Relaxed structures: Pm-3n W(110) on Fd-3m MgCu2(100)

2 cells of W(110) on 3 of MgCu2(100), with [001] along [011]; the film is strained by +3.3% and −2.6% in the plane and −0.5% along its normal. The learned potential PET-MAD placed the film on the substrate, for up to three pairs of terminations. DFT then relaxed up to 6 Å on each side of the interface, with the rest of the substrate held and the rest of the film rigid, and the same atoms of each slab alone.

The interface (Cu42Mg21W64), relaxed in r2SCAN+rVV10:
127
Lattice="4.9071 0 0 0 14.7214 0 0 0 40.32" pbc="T T F"
Mg 2.453 4.9 7.406
Mg 2.453 9.807 7.406
Mg 2.453 14.714 7.406
Cu 0.003 1.243 8.169
Cu 0.002 3.662 8.168
Cu 0.003 6.15 8.169
Cu 0.002 8.569 8.168
Cu 0.003 11.057 8.169
Cu 0.002 13.476 8.168
Mg 2.45 2.449 9.043
Mg 2.45 7.356 9.043
Mg 2.45 12.263 9.043
Cu 1.223 4.904 9.88
Cu 3.679 4.904 9.872
Cu 1.223 9.811 9.88
Cu 3.679 9.811 9.872
Cu 1.223 14.718 9.88
Cu 3.679 14.718 9.872
Mg 4.905 2.451 10.751
Mg 4.905 7.359 10.751
Mg 4.905 12.266 10.751
Cu 2.455 1.221 11.602
Cu 2.454 3.681 11.601
Cu 2.455 6.128 11.602
Cu 2.454 8.588 11.601
Cu 2.455 11.035 11.602
Cu 2.454 13.495 11.601
Mg 4.905 -0.001 12.466
Mg 4.905 4.906 12.466
Mg 4.905 9.813 12.466
Cu 1.227 2.454 13.309
Cu 3.68 2.454 13.309
Cu 1.227 7.361 13.309
Cu 3.68 7.361 13.309
Cu 1.227 12.268 13.309
Cu 3.68 12.268 13.309
Mg 2.466 9.772 14.045
Mg 2.433 4.842 14.151
Mg 2.378 14.711 14.585
Cu 0.108 8.648 14.923
Cu 4.9 6.151 14.963
Cu 4.834 3.729 15.111
Cu 0.047 11.097 15.105
Cu 4.786 1.282 15.307
Mg 2.521 7.309 15.553
Mg 2.589 11.898 15.763
Mg 2.293 2.691 16.113
Cu 4.72 13.55 16.114
Cu 3.605 9.459 16.569
Cu 1.341 9.807 16.709
Cu 1.157 5.18 16.768
Cu 3.586 5.225 16.791
Cu 2.047 13.601 17.27
Cu 3.427 0.731 17.486
Cu 0.885 0.815 17.533
Mg 0.497 7.611 17.47
Mg 4.652 3.093 18.019
Cu 3.021 7.525 17.998
Mg 4.573 10.751 18.305
Cu 2.116 11.63 18.49
Cu 2.184 4.277 18.628
W 4.557 13.404 18.918
W 4.481 5.67 19.223
Cu 2 9.337 19.236
Cu 2.133 1.962 19.276
W 2.101 13.899 19.911
W 4.561 1.054 19.997
W 1.993 6.454 20.041
W 4.469 8.517 20.093
W 0.863 3.786 20.935
W 3.334 3.798 20.941
W 0.843 11.26 20.871
W 3.306 11.267 20.869
W 2.094 1.019 21.708
W 4.496 6.58 21.7
W 2.047 8.425 21.695
W 4.543 13.94 21.701
W 4.54 1.956 22.628
W 2.057 5.651 22.624
W 4.513 9.364 22.592
W 2.081 13.03 22.596
W 2.076 2.861 23.513
W 4.519 4.748 23.516
W 2.067 10.262 23.495
W 4.528 12.118 23.506
W 0.853 0.125 24.375
W 3.303 0.131 24.377
W 0.834 7.509 24.369
W 3.287 7.505 24.366
W 4.525 2.888 25.25
W 2.073 4.742 25.248
W 4.525 10.249 25.25
W 2.073 12.102 25.248
W 2.073 1.974 26.144
W 4.524 5.656 26.142
W 2.073 9.334 26.144
W 4.524 13.017 26.142
W 4.527 1.063 27.036
W 2.071 6.565 27.038
W 4.527 8.424 27.036
W 2.071 13.926 27.038
W 0.843 3.826 27.925
W 3.301 3.829 27.924
W 0.843 11.187 27.925
W 3.301 11.189 27.924
W 2.071 1.081 28.759
W 4.524 6.538 28.787
W 2.071 8.441 28.759
W 4.524 13.899 28.787
W 2.073 5.659 29.647
W 2.073 13.019 29.647
W 4.526 1.999 29.652
W 4.526 9.36 29.652
W 2.075 2.911 30.601
W 2.075 10.271 30.601
W 4.529 4.746 30.724
W 4.529 12.107 30.724
W 0.856 0.157 31.304
W 3.302 0.156 31.304
W 0.856 7.517 31.304
W 3.302 7.517 31.304
W 2.078 4.896 32.111
W 2.078 12.257 32.111
W 4.53 2.618 32.274
W 4.53 9.979 32.274
W 2.078 2.134 33
W 2.078 9.495 33

The strained slab of Pm-3n W(110) alone (W64), relaxed in r2SCAN+rVV10:
64
Lattice="4.9071 0 0 0 14.7214 0 0 0 26.88" pbc="T T F"
W 4.525 5.793 6.572
W 4.527 13.153 6.572
W 2.073 6.283 7.317
W 2.073 13.644 7.317
W 4.528 1.2 7.47
W 4.526 8.56 7.47
W 0.839 3.819 8.254
W 3.311 3.82 8.253
W 0.838 11.18 8.254
W 3.31 11.181 8.253
W 2.074 1.08 8.841
W 2.073 8.44 8.841
W 4.527 6.589 8.98
W 4.527 13.95 8.98
W 4.527 1.969 9.932
W 2.074 5.656 9.92
W 4.527 9.329 9.932
W 2.074 13.017 9.92
W 2.074 2.851 10.791
W 4.527 4.75 10.815
W 2.074 10.212 10.791
W 4.527 12.111 10.815
W 0.853 0.133 11.675
W 3.294 0.133 11.674
W 0.853 7.494 11.674
W 3.294 7.494 11.674
W 4.527 2.877 12.546
W 2.075 4.73 12.544
W 4.527 10.237 12.546
W 2.075 12.091 12.544
W 2.075 1.962 13.44
W 4.526 5.645 13.438
W 2.075 9.323 13.44
W 4.526 13.005 13.438
W 4.529 1.051 14.332
W 2.073 6.553 14.334
W 4.529 8.412 14.332
W 2.073 13.914 14.334
W 0.845 3.815 15.221
W 3.303 3.817 15.22
W 0.845 11.175 15.221
W 3.303 11.178 15.22
W 2.073 1.069 16.055
W 4.526 6.527 16.083
W 2.073 8.43 16.055
W 4.526 13.887 16.083
W 4.528 1.988 16.948
W 2.075 5.647 16.943
W 4.528 9.348 16.948
W 2.075 13.008 16.943
W 2.077 2.899 17.897
W 2.077 10.26 17.897
W 4.53 4.735 18.02
W 4.53 12.095 18.02
W 0.858 0.145 18.6
W 3.304 0.145 18.6
W 0.858 7.506 18.6
W 3.304 7.505 18.6
W 2.08 4.885 19.407
W 2.08 12.245 19.407
W 4.532 2.606 19.571
W 4.532 9.967 19.571
W 2.079 2.122 20.296
W 2.079 9.483 20.296

The interface (Cu42Mg21W64), relaxed in r2SCAN+rVV10:
127
Lattice="4.9071 0 0 0 14.7214 0 0 0 38.4" pbc="T T F"
Mg 2.453 4.9 6.584
Mg 2.453 9.807 6.584
Mg 2.453 14.714 6.584
Cu 0.003 1.243 7.347
Cu 0.002 3.662 7.346
Cu 0.003 6.15 7.347
Cu 0.002 8.569 7.346
Cu 0.003 11.057 7.347
Cu 0.002 13.476 7.346
Mg 2.45 2.449 8.221
Mg 2.45 7.356 8.221
Mg 2.45 12.263 8.221
Cu 3.679 4.904 9.05
Cu 3.679 9.811 9.05
Cu 3.679 14.718 9.05
Cu 1.223 4.904 9.057
Cu 1.223 9.811 9.057
Cu 1.223 14.718 9.057
Mg 4.905 2.451 9.929
Mg 4.905 7.359 9.929
Mg 4.905 12.266 9.929
Cu 2.455 1.221 10.78
Cu 2.454 3.681 10.778
Cu 2.455 6.128 10.78
Cu 2.454 8.588 10.778
Cu 2.455 11.035 10.78
Cu 2.454 13.495 10.778
Mg 4.905 -0.001 11.644
Mg 4.905 4.906 11.644
Mg 4.905 9.813 11.644
Cu 1.227 2.454 12.486
Cu 3.68 2.454 12.486
Cu 1.227 7.361 12.486
Cu 3.68 7.361 12.486
Cu 1.227 12.268 12.486
Cu 3.68 12.268 12.486
Mg 2.428 0.014 13.334
Mg 2.423 4.981 13.299
Mg 2.439 9.727 13.404
Cu 0.008 1.172 14.209
Cu 0.152 6.142 14.213
Cu 4.887 13.41 14.208
Cu 4.867 3.713 14.293
Cu 4.904 10.936 14.274
Cu 4.818 8.55 14.371
Mg 2.468 12.216 14.897
Mg 2.428 2.559 14.978
Mg 2.186 7.559 15.398
Cu 3.427 5.359 15.614
Cu 3.524 14.609 15.794
Cu 1.148 14.483 15.968
Cu 3.655 9.818 16.133
Cu 1.012 4.872 16.313
Cu 0.296 12.074 16.496
Mg 4.898 2.179 16.675
Cu 1.158 9.6 16.886
Cu 2.327 1.4 17.315
Cu 2.878 11.838 17.309
Cu 3.183 4.03 17.355
Mg 4.54 7.139 17.398
Mg 4.477 14.158 18.097
Cu 2.083 6.537 18.155
Cu 2.019 13.909 18.328
W 3.371 9.69 18.782
W 1.025 3.869 18.908
W 0.879 11.203 18.957
W 3.535 2.372 19.218
W 0.966 8.602 19.567
W 1.02 1.268 19.735
W 3.498 5.009 19.698
W 3.359 12.188 19.812
W 3.441 7.711 20.53
W 1.007 5.834 20.593
W 3.425 0.299 20.699
W 0.919 13.18 20.658
W 2.176 10.391 21.527
W 4.637 10.383 21.521
W 2.214 3.121 21.573
W 4.672 3.12 21.59
W 0.975 7.676 22.346
W 0.964 0.306 22.384
W 3.44 5.869 22.357
W 3.405 13.181 22.404
W 3.421 1.24 23.288
W 0.982 4.945 23.286
W 3.423 8.58 23.269
W 0.956 12.257 23.281
W 0.968 2.144 24.172
W 3.424 4.002 24.17
W 0.968 9.504 24.172
W 3.424 11.363 24.17
W 2.197 6.756 25.046
W 4.648 6.752 25.049
W 2.197 14.117 25.046
W 4.648 14.113 25.049
W 3.422 2.147 25.926
W 0.969 4 25.924
W 3.422 9.508 25.926
W 0.969 11.361 25.924
W 0.969 1.233 26.82
W 3.42 4.915 26.818
W 0.969 8.593 26.82
W 3.42 12.276 26.818
W 3.423 0.327 27.721
W 0.967 5.819 27.72
W 3.423 7.688 27.721
W 0.967 13.18 27.72
W 2.196 3.074 28.575
W 4.65 3.073 28.577
W 2.196 10.435 28.575
W 4.65 10.434 28.577
W 0.969 0.349 29.451
W 3.423 5.797 29.451
W 0.969 7.709 29.451
W 3.423 13.158 29.451
W 3.423 1.286 30.434
W 0.976 4.857 30.435
W 3.423 8.646 30.434
W 0.976 12.218 30.435
W 0.972 2.23 31.191
W 3.431 3.911 31.19
W 0.972 9.591 31.191
W 3.431 11.272 31.19
W 2.206 6.75 31.878
W 4.66 6.753 31.875
W 2.206 14.111 31.878
W 4.66 14.114 31.875

The strained slab of Pm-3n W(110) alone (W64), relaxed in r2SCAN+rVV10:
64
Lattice="4.9071 0 0 0 14.7214 0 0 0 25.92" pbc="T T F"
W 3.384 2.451 6.591
W 0.93 3.61 6.591
W 3.384 9.812 6.591
W 0.93 10.971 6.591
W 0.926 1.082 7.149
W 3.38 4.98 7.148
W 0.926 8.443 7.149
W 3.38 12.34 7.148
W 3.379 0.297 8.077
W 0.925 5.765 8.077
W 3.379 7.657 8.077
W 0.925 13.125 8.077
W 2.153 3.03 9.043
W 4.607 3.032 9.043
W 2.153 10.391 9.043
W 4.607 10.392 9.043
W 0.926 0.278 9.831
W 3.38 5.784 9.831
W 0.926 7.639 9.831
W 3.38 13.145 9.831
W 3.38 1.183 10.746
W 0.927 4.878 10.746
W 3.38 8.544 10.746
W 0.927 12.239 10.746
W 0.925 2.101 11.634
W 3.381 3.96 11.632
W 0.925 9.462 11.634
W 3.381 11.32 11.632
W 2.154 6.713 12.508
W 4.605 6.709 12.512
W 2.154 14.074 12.508
W 4.605 14.07 12.512
W 3.379 2.105 13.389
W 0.926 3.958 13.386
W 3.379 9.465 13.389
W 0.926 11.319 13.386
W 0.926 1.19 14.283
W 3.377 4.872 14.281
W 0.926 8.551 14.283
W 3.377 12.233 14.281
W 3.38 0.284 15.184
W 0.924 5.777 15.182
W 3.38 7.645 15.184
W 0.924 13.138 15.182
W 2.153 3.032 16.037
W 4.607 3.031 16.039
W 2.153 10.392 16.037
W 4.607 10.392 16.039
W 0.926 0.306 16.914
W 3.38 5.754 16.914
W 0.926 7.667 16.914
W 3.38 13.115 16.914
W 3.38 1.243 17.896
W 0.933 4.815 17.898
W 3.38 8.604 17.896
W 0.933 12.175 17.898
W 0.929 2.187 18.653
W 3.388 3.868 18.652
W 0.929 9.548 18.653
W 3.388 11.229 18.652
W 2.163 6.708 19.34
W 4.617 6.711 19.338
W 2.163 14.069 19.34
W 4.617 14.072 19.338

The interface (Cu42Mg21W64), relaxed in r2SCAN+rVV10:
127
Lattice="4.9071 0 0 0 14.7214 0 0 0 38.4" pbc="T T F"
Cu 4.903 1.272 6.671
Cu 4.906 3.638 6.671
Cu 4.903 6.18 6.671
Cu 4.906 8.545 6.671
Cu 4.903 11.087 6.671
Cu 4.906 13.452 6.671
Mg 2.447 2.456 7.339
Mg 2.447 7.363 7.339
Mg 2.447 12.27 7.339
Cu 1.227 0 8.28
Cu 3.673 0 8.274
Cu 1.227 4.907 8.28
Cu 3.673 4.907 8.274
Cu 1.227 9.815 8.28
Cu 3.673 9.814 8.274
Mg 4.904 2.451 9.142
Mg 4.904 7.359 9.142
Mg 4.904 12.266 9.142
Cu 2.452 1.229 9.976
Cu 2.453 3.679 9.977
Cu 2.452 6.136 9.976
Cu 2.453 8.586 9.977
Cu 2.452 11.044 9.976
Cu 2.453 13.493 9.977
Mg 4.906 4.905 10.855
Mg 4.906 9.812 10.855
Mg 4.906 14.719 10.855
Cu 1.227 2.454 11.694
Cu 3.68 2.454 11.694
Cu 1.227 7.361 11.694
Cu 3.68 7.361 11.694
Cu 1.227 12.268 11.694
Cu 3.68 12.268 11.694
Mg 2.394 4.85 12.511
Mg 2.494 9.82 12.507
Mg 2.423 14.719 12.601
Cu 0.069 11.04 13.349
Cu 4.864 6.024 13.362
Cu 4.843 1.199 13.517
Cu 0.011 8.537 13.479
Cu 4.883 13.483 13.486
Cu 0.011 3.623 13.572
Mg 2.342 7.352 14.22
Mg 2.52 12.304 14.287
Mg 2.297 2.367 14.396
Cu 3.309 4.809 14.909
Cu 1.459 9.918 14.96
Cu 3.806 9.963 15.058
Cu 3.47 14.684 15.22
Cu 1.049 14.61 15.368
Mg 4.682 6.792 15.79
Cu 1.082 4.476 15.968
Mg 0.144 12.148 16.079
Mg 4.668 2.214 16.23
Cu 2.81 8.582 16.671
Cu 2.122 1.279 17.03
Cu 2.638 11.274 16.989
Mg 0.411 9.229 17.07
Cu 3.57 4.451 17.202
Mg 1.933 6.481 17.81
Mg 4.222 14.378 17.797
Cu 1.759 13.658 17.927
Cu 4.382 6.863 18.33
W 0.945 3.803 18.723
W 3.416 2.361 18.932
W 0.748 11.215 18.945
W 3.2 9.612 18.984
W 0.927 1.256 19.544
W 3.228 12.243 19.581
W 3.341 4.878 19.693
W 0.81 8.557 19.722
W 3.315 0.298 20.539
W 0.859 5.764 20.539
W 0.796 13.186 20.525
W 3.258 7.63 20.614
W 2.067 3.041 21.464
W 4.529 3.047 21.468
W 2.036 10.436 21.489
W 4.488 10.428 21.49
W 0.828 0.298 22.276
W 3.282 5.807 22.34
W 0.813 7.625 22.316
W 3.268 13.181 22.287
W 3.284 1.203 23.198
W 0.829 4.881 23.217
W 3.267 8.575 23.219
W 0.812 12.268 23.203
W 0.82 2.116 24.099
W 3.277 3.975 24.097
W 0.82 9.477 24.099
W 3.277 11.336 24.097
W 2.05 6.729 24.973
W 4.5 6.725 24.977
W 2.05 14.089 24.973
W 4.5 14.085 24.977
W 3.274 2.12 25.854
W 0.822 3.973 25.851
W 3.274 9.481 25.854
W 0.822 11.334 25.851
W 0.822 1.205 26.747
W 3.273 4.888 26.745
W 0.822 8.566 26.747
W 3.273 12.248 26.745
W 3.276 0.3 27.649
W 0.82 5.792 27.648
W 3.276 7.66 27.649
W 0.82 13.153 27.648
W 2.049 3.047 28.502
W 4.502 3.046 28.504
W 2.049 10.408 28.502
W 4.502 10.407 28.504
W 0.822 0.321 29.379
W 3.275 5.769 29.378
W 0.822 7.682 29.379
W 3.275 13.13 29.378
W 3.276 1.258 30.361
W 0.828 4.83 30.363
W 3.276 8.619 30.361
W 0.828 12.191 30.363
W 0.825 2.203 31.118
W 3.284 3.884 31.117
W 0.825 9.563 31.118
W 3.284 11.244 31.117
W 2.059 6.723 31.805
W 4.512 6.726 31.803
W 2.059 14.084 31.805
W 4.512 14.087 31.803
